Relaxed structures: P63/mmc Ru(0001) on Pm-3m SrTiO3(100)

12 cells of Ru(0001) on 5 of SrTiO3(100), with [11-20] along [011]; the film is strained by +2.2% and −1.6% in the plane and +0.1% along its normal. The learned potential PET-MAD placed the film on the substrate, for up to three pairs of terminations. DFT then relaxed up to 6 Å on each side of the interface, with the rest of the substrate held and the rest of the film rigid, and the same atoms of each slab alone.

The interface (O75Ru72Sr25Ti25), relaxed in r2SCAN+rVV10:
197
Lattice="3.902 3.902 0 -11.7059 7.804 0 0 0 44.8" pbc="T T F"
O -1.954 1.948 7.27
O 1.948 1.948 7.27
O -5.856 5.85 7.27
O -1.954 5.85 7.27
O -5.856 9.752 7.27
Sr -3.898 3.904 7.479
Sr 0.004 3.904 7.479
Sr -11.702 7.806 7.479
Sr -7.8 7.806 7.479
Sr -3.898 7.806 7.479
O -0.001 1.949 9.216
Ti -1.95 1.952 9.171
Ti 1.952 1.952 9.171
O -1.952 3.9 9.215
O 1.95 3.9 9.215
O -7.805 5.851 9.216
Ti -5.852 5.854 9.171
O -3.903 5.851 9.216
Ti -1.95 5.854 9.171
O -0.001 5.851 9.216
O -9.756 7.802 9.215
O -5.854 7.802 9.215
O -1.952 7.802 9.215
O -7.805 9.753 9.216
Ti -5.852 9.756 9.171
Sr 0.002 0.001 11.224
O -1.952 1.949 11.182
O 1.95 1.949 11.182
Sr -3.9 3.903 11.224
Sr 0.002 3.903 11.224
O -5.854 5.851 11.182
O -1.952 5.851 11.182
Sr -7.802 7.805 11.224
Sr -3.9 7.805 11.224
O -5.854 9.753 11.182
Ti -1.951 1.951 13.117
O 0 1.951 13.117
Ti 1.951 1.951 13.117
O -5.853 3.902 13.117
O -1.951 3.902 13.117
O 1.951 3.902 13.117
O -7.804 5.853 13.117
Ti -5.853 5.853 13.117
O -3.902 5.853 13.117
Ti -1.951 5.853 13.117
O 0 5.853 13.117
O -9.755 7.804 13.117
O -5.853 7.804 13.117
O -7.804 9.755 13.117
Ti -5.853 9.755 13.117
Sr 0 0 15.068
O -1.951 1.951 15.068
O 1.951 1.951 15.068
Sr -3.902 3.902 15.068
Sr 0 3.902 15.068
O -5.853 5.853 15.068
O -1.951 5.853 15.068
Sr -7.804 7.804 15.068
Sr -3.902 7.804 15.068
O -5.853 9.755 15.068
Ti -1.951 1.951 17.019
O 0 1.951 17.019
Ti 1.951 1.951 17.019
O -5.853 3.902 17.019
O -1.951 3.902 17.019
O 1.951 3.902 17.019
O -7.804 5.853 17.019
Ti -5.853 5.853 17.019
O -3.902 5.853 17.019
Ti -1.951 5.853 17.019
O 0 5.853 17.019
O -9.755 7.804 17.019
O -5.853 7.804 17.019
O -7.804 9.755 17.019
Ti -5.853 9.755 17.019
Sr 0 0 18.97
O -1.951 1.951 18.97
O 1.951 1.951 18.97
Sr -3.902 3.902 18.97
Sr 0 3.902 18.97
O -5.853 5.853 18.97
O -1.951 5.853 18.97
Sr -7.804 7.804 18.97
Sr -3.902 7.804 18.97
O -5.853 9.755 18.97
Ti -1.951 1.94 20.901
O -0.005 1.958 20.913
Ti 1.944 1.957 20.938
O -5.821 3.906 20.92
O -1.978 3.897 20.92
O 1.96 3.911 20.893
O -7.801 5.835 20.908
O -0.002 5.827 20.922
Ti -5.851 5.869 20.896
O -3.896 5.881 20.912
Ti -1.946 5.851 20.904
O -5.87 7.793 20.867
Ti -5.855 9.746 20.923
O -9.757 7.799 20.985
O -7.806 9.754 20.965
Sr -3.902 3.909 22.809
Sr -3.872 7.816 22.818
O -1.943 1.95 22.887
O 1.88 2.064 22.878
Sr -0.014 3.879 22.88
Sr 3.875 3.9 22.893
O -5.844 5.881 22.87
O -1.957 5.856 22.865
Sr -7.814 7.788 22.874
O -5.782 9.615 22.863
O -9.811 7.76 24.532
Ti -2.019 1.957 24.809
O -3.901 5.486 24.836
Ti -5.787 5.86 24.794
Ti -1.97 5.874 24.789
O 0.005 6.26 24.835
O -2.246 7.784 24.839
Ti -5.807 9.734 24.806
O 1.618 3.885 24.912
O -1.632 3.988 24.886
O -7.679 6.119 24.919
O -5.405 7.82 24.882
O -7.78 9.572 24.885
Ti -9.779 9.651 24.851
O -0.114 1.738 24.977
Ru -2.298 7.427 26.948
Ru -3.687 2.648 26.955
Ru 1.045 4.008 27.002
Ru -1.626 4.524 26.989
Ru -4.182 5.327 26.958
Ru -7.071 5.992 27.018
Ru -4.997 7.92 26.986
Ru -7.576 8.662 27.049
Ru -0.892 2.025 27.078
Ru -9.507 6.709 27.185
Ru -8.152 11.168 27.158
Ru -10.126 9.207 27.265
Ru -4.713 3.845 29.014
Ru -0.176 5.125 29.035
Ru -2.745 5.792 29.036
Ru -5.372 6.414 29.041
Ru -3.443 8.366 29.05
Ru -2.145 3.152 29.082
Ru 2.425 4.495 29.108
Ru -6.005 9.021 29.106
Ru 0.49 2.571 29.2
Ru -7.956 7.11 29.153
Ru -10.594 7.715 29.244
Ru -8.608 9.684 29.165
Ru -1.04 2.091 31.236
Ru -3.636 2.741 31.208
Ru 0.927 4.07 31.244
Ru -1.676 4.689 31.207
Ru -4.264 5.338 31.196
Ru -6.858 5.966 31.21
Ru -2.317 7.277 31.193
Ru -4.917 7.922 31.225
Ru -9.457 6.624 31.255
Ru -7.507 8.589 31.257
Ru -10.125 9.25 31.269
Ru -8.202 11.194 31.273
Ru 0.474 2.543 33.362
Ru -2.127 3.193 33.362
Ru -4.728 3.843 33.362
Ru 2.425 4.494 33.362
Ru -0.176 5.144 33.362
Ru -2.777 5.794 33.362
Ru -5.379 6.445 33.362
Ru -7.98 7.095 33.362
Ru -10.581 7.745 33.362
Ru -3.428 8.396 33.362
Ru -6.029 9.046 33.362
Ru -8.63 9.696 33.362
Ru -1.03 2.098 35.511
Ru -3.631 2.748 35.511
Ru 0.921 4.048 35.511
Ru -1.68 4.699 35.511
Ru -4.282 5.349 35.511
Ru -6.883 6 35.511
Ru -9.484 6.65 35.511
Ru -2.331 7.3 35.511
Ru -4.932 7.95 35.511
Ru -7.533 8.601 35.511
Ru -10.135 9.251 35.511
Ru -8.184 11.202 35.511
Ru 0.471 2.546 37.562
Ru -2.131 3.196 37.562
Ru -4.732 3.846 37.562
Ru 2.422 4.497 37.562
Ru -0.18 5.147 37.562
Ru -2.781 5.797 37.562
Ru -5.382 6.448 37.562
Ru -7.984 7.098 37.562
Ru -10.585 7.748 37.562
Ru -3.431 8.399 37.562
Ru -6.033 9.049 37.562
Ru -8.634 9.699 37.562

The strained slab of P63/mmc Ru(0001) alone (Ru72), relaxed in r2SCAN+rVV10:
72
Lattice="3.902 3.902 0 -11.7059 7.804 0 0 0 24" pbc="T T F"
Ru -0.988 2.195 6.77
Ru -3.589 2.845 6.77
Ru 0.963 4.146 6.77
Ru -1.638 4.796 6.77
Ru -4.24 5.447 6.77
Ru -6.841 6.097 6.77
Ru -9.442 6.747 6.77
Ru -2.289 7.398 6.77
Ru -4.89 8.048 6.77
Ru -7.491 8.698 6.77
Ru -10.093 9.349 6.77
Ru -8.142 11.3 6.77
Ru 0.512 2.644 8.802
Ru -2.089 3.294 8.802
Ru -4.69 3.944 8.802
Ru 2.463 4.595 8.802
Ru -0.138 5.245 8.802
Ru -2.739 5.895 8.802
Ru -5.341 6.546 8.802
Ru -7.942 7.196 8.802
Ru -10.543 7.846 8.802
Ru -3.39 8.497 8.802
Ru -5.991 9.147 8.802
Ru -8.592 9.797 8.802
Ru -0.991 2.198 10.927
Ru -3.593 2.849 10.927
Ru 0.96 4.149 10.927
Ru -1.642 4.8 10.927
Ru -4.243 5.45 10.926
Ru -6.844 6.1 10.926
Ru -9.445 6.751 10.927
Ru -2.292 7.401 10.926
Ru -4.893 8.051 10.926
Ru -7.495 8.702 10.927
Ru -10.096 9.352 10.926
Ru -8.145 11.303 10.927
Ru 0.513 2.648 13.056
Ru -2.088 3.298 13.056
Ru -4.69 3.949 13.056
Ru 2.464 4.599 13.056
Ru -0.137 5.249 13.056
Ru -2.739 5.9 13.056
Ru -5.34 6.55 13.056
Ru -7.941 7.2 13.056
Ru -10.543 7.851 13.056
Ru -3.389 8.501 13.056
Ru -5.99 9.151 13.056
Ru -8.592 9.802 13.056
Ru -0.991 2.203 15.206
Ru -3.593 2.853 15.206
Ru 0.96 4.154 15.206
Ru -1.642 4.804 15.206
Ru -4.243 5.454 15.206
Ru -6.844 6.105 15.206
Ru -9.445 6.755 15.206
Ru -2.292 7.405 15.206
Ru -4.893 8.056 15.206
Ru -7.494 8.706 15.206
Ru -10.096 9.356 15.206
Ru -8.145 11.307 15.206
Ru 0.509 2.651 17.257
Ru -2.092 3.301 17.257
Ru -4.693 3.952 17.257
Ru 2.46 4.602 17.257
Ru -0.141 5.252 17.257
Ru -2.742 5.903 17.257
Ru -5.344 6.553 17.257
Ru -7.945 7.203 17.257
Ru -10.546 7.854 17.257
Ru -3.393 8.504 17.257
Ru -5.994 9.154 17.257
Ru -8.595 9.805 17.257

The interface (O75Ru72Sr25Ti25), relaxed in r2SCAN+rVV10:
197
Lattice="3.902 3.902 0 -11.7059 7.804 0 0 0 44.8" pbc="T T F"
O 0.046 1.98 7.132
O -5.815 3.937 7.126
O -1.913 3.937 7.126
O 1.989 3.937 7.126
O -7.758 5.881 7.132
O -3.856 5.881 7.132
O 0.046 5.881 7.132
O -9.717 7.839 7.126
O -5.815 7.839 7.126
O -7.758 9.783 7.132
Ti -2.012 1.905 7.22
Ti 1.89 1.905 7.22
Ti -5.914 5.806 7.22
Ti -2.012 5.806 7.22
Ti -5.914 9.708 7.22
Sr -3.937 3.886 8.96
Sr -0.035 3.886 8.96
Sr 3.867 3.886 8.96
Sr -7.839 7.787 8.96
Sr -3.937 7.788 8.96
O -1.932 1.957 9.06
O -5.834 5.859 9.06
O -1.932 5.859 9.06
O -9.736 9.761 9.06
O -5.834 9.761 9.06
Ti -1.994 1.948 11.028
Ti 1.908 1.948 11.028
O 0.022 1.952 11.011
O -5.825 3.902 11.011
O -1.923 3.902 11.011
O 1.979 3.903 11.011
Ti -5.896 5.85 11.028
Ti -1.994 5.85 11.028
O -7.782 5.854 11.011
O -3.88 5.854 11.011
O 0.022 5.854 11.011
O -9.727 7.804 11.011
O -5.825 7.805 11.011
O -7.782 9.756 11.011
Ti -5.896 9.752 11.028
Sr 0 0 12.95
O -1.951 1.951 12.95
O 1.951 1.951 12.95
Sr -3.902 3.902 12.95
Sr 0 3.902 12.95
O -5.853 5.853 12.95
O -1.951 5.853 12.95
Sr -7.804 7.804 12.95
Sr -3.902 7.804 12.95
O -5.853 9.755 12.95
Ti -1.951 1.951 14.901
O 0 1.951 14.901
Ti 1.951 1.951 14.901
O -5.853 3.902 14.901
O -1.951 3.902 14.901
O 1.951 3.902 14.901
O -7.804 5.853 14.901
Ti -5.853 5.853 14.901
O -3.902 5.853 14.901
Ti -1.951 5.853 14.901
O 0 5.853 14.901
O -9.755 7.804 14.901
O -5.853 7.804 14.901
O -7.804 9.755 14.901
Ti -5.853 9.755 14.901
Sr 0 0 16.852
O -1.951 1.951 16.852
O 1.951 1.951 16.852
Sr -3.902 3.902 16.852
Sr 0 3.902 16.852
O -5.853 5.853 16.852
O -1.951 5.853 16.852
Sr -7.804 7.804 16.852
Sr -3.902 7.804 16.852
O -5.853 9.755 16.852
Ti -1.951 1.951 18.803
O 0 1.951 18.803
Ti 1.951 1.951 18.803
O -5.853 3.902 18.803
O -1.951 3.902 18.803
O 1.951 3.902 18.803
O -7.804 5.853 18.803
Ti -5.853 5.853 18.803
O -3.902 5.853 18.803
Ti -1.951 5.853 18.803
O 0 5.853 18.803
O -9.755 7.804 18.803
O -5.853 7.804 18.803
O -7.804 9.755 18.803
Ti -5.853 9.755 18.803
Sr 0.001 0.001 20.711
Sr -3.906 3.9 20.702
Sr 0.001 3.902 20.712
O -5.887 5.824 20.74
O -1.935 5.882 20.741
Sr -7.807 7.8 20.701
Sr -3.9 7.808 20.696
O -5.823 9.776 20.739
O -1.948 1.937 20.754
O 1.935 1.951 20.756
O -1.951 3.91 22.628
O -3.915 5.851 22.595
O -5.855 7.798 22.593
O -7.795 9.756 22.613
Ti -1.956 1.962 22.75
O 0.017 1.953 22.741
O -5.859 3.909 22.725
O 1.952 3.914 22.735
O -7.803 5.851 22.724
Ti -5.849 5.862 22.716
Ti -1.973 5.855 22.723
O -0.018 5.853 22.722
O -9.756 7.789 22.721
Ti -9.74 9.746 22.748
Ti -5.854 9.735 22.721
Sr -3.907 3.936 24.401
Sr -0.033 3.913 24.41
Sr -7.77 7.803 24.403
Sr -3.927 7.784 24.402
Sr -7.796 11.663 24.41
O -1.964 2.095 24.664
O -2.138 5.794 24.66
O -5.745 5.988 24.672
O -5.934 9.586 24.665
O -9.569 9.738 24.677
Ru -5.533 6.297 27.026
Ru -2.784 5.741 27.085
Ru -6.092 9.05 27.059
Ru -8.814 9.619 27.11
Ru -2.232 3.043 27.16
Ru 0.368 2.451 27.263
Ru -4.859 3.727 27.273
Ru 2.311 4.419 27.25
Ru -0.251 5.085 27.283
Ru -8.117 6.981 27.266
Ru -10.661 7.7 27.276
Ru -3.498 8.35 27.272
Ru 1.881 2.909 29.239
Ru -3.303 4.229 29.208
Ru -3.996 6.78 29.181
Ru -6.544 7.484 29.168
Ru -7.248 10.039 29.192
Ru -0.07 0.958 29.298
Ru -0.739 3.551 29.265
Ru -5.918 4.892 29.255
Ru 1.228 5.523 29.266
Ru -1.397 6.161 29.268
Ru -9.164 8.125 29.272
Ru -4.65 9.405 29.258
Ru 0.377 2.473 31.384
Ru -2.237 3.127 31.379
Ru -4.821 3.776 31.361
Ru 2.317 4.412 31.378
Ru -0.282 5.067 31.373
Ru -2.898 5.72 31.366
Ru -5.476 6.388 31.358
Ru -8.061 7.02 31.358
Ru -10.679 7.65 31.371
Ru -3.535 8.302 31.353
Ru -6.145 8.961 31.358
Ru -8.723 9.626 31.369
Ru -0.078 0.968 33.495
Ru 1.873 2.919 33.495
Ru -0.728 3.569 33.495
Ru -3.329 4.219 33.495
Ru -5.931 4.87 33.495
Ru 1.223 5.52 33.495
Ru -1.378 6.17 33.495
Ru -3.98 6.821 33.495
Ru -6.581 7.471 33.495
Ru -9.182 8.121 33.495
Ru -4.63 9.422 33.495
Ru -7.231 10.072 33.495
Ru 0.369 2.473 35.644
Ru -2.232 3.124 35.644
Ru -4.834 3.774 35.644
Ru 2.32 4.424 35.644
Ru -0.281 5.075 35.644
Ru -2.883 5.725 35.644
Ru -5.484 6.375 35.644
Ru -8.085 7.026 35.644
Ru -10.687 7.676 35.644
Ru -3.533 8.326 35.644
Ru -6.134 8.977 35.644
Ru -8.736 9.627 35.644
Ru -0.081 0.971 37.696
Ru 1.87 2.922 37.696
Ru -0.732 3.572 37.696
Ru -3.333 4.222 37.696
Ru -5.934 4.873 37.696
Ru 1.219 5.523 37.696
Ru -1.382 6.173 37.696
Ru -3.983 6.824 37.696
Ru -6.585 7.474 37.696
Ru -9.186 8.124 37.696
Ru -4.634 9.425 37.696
Ru -7.235 10.075 37.696
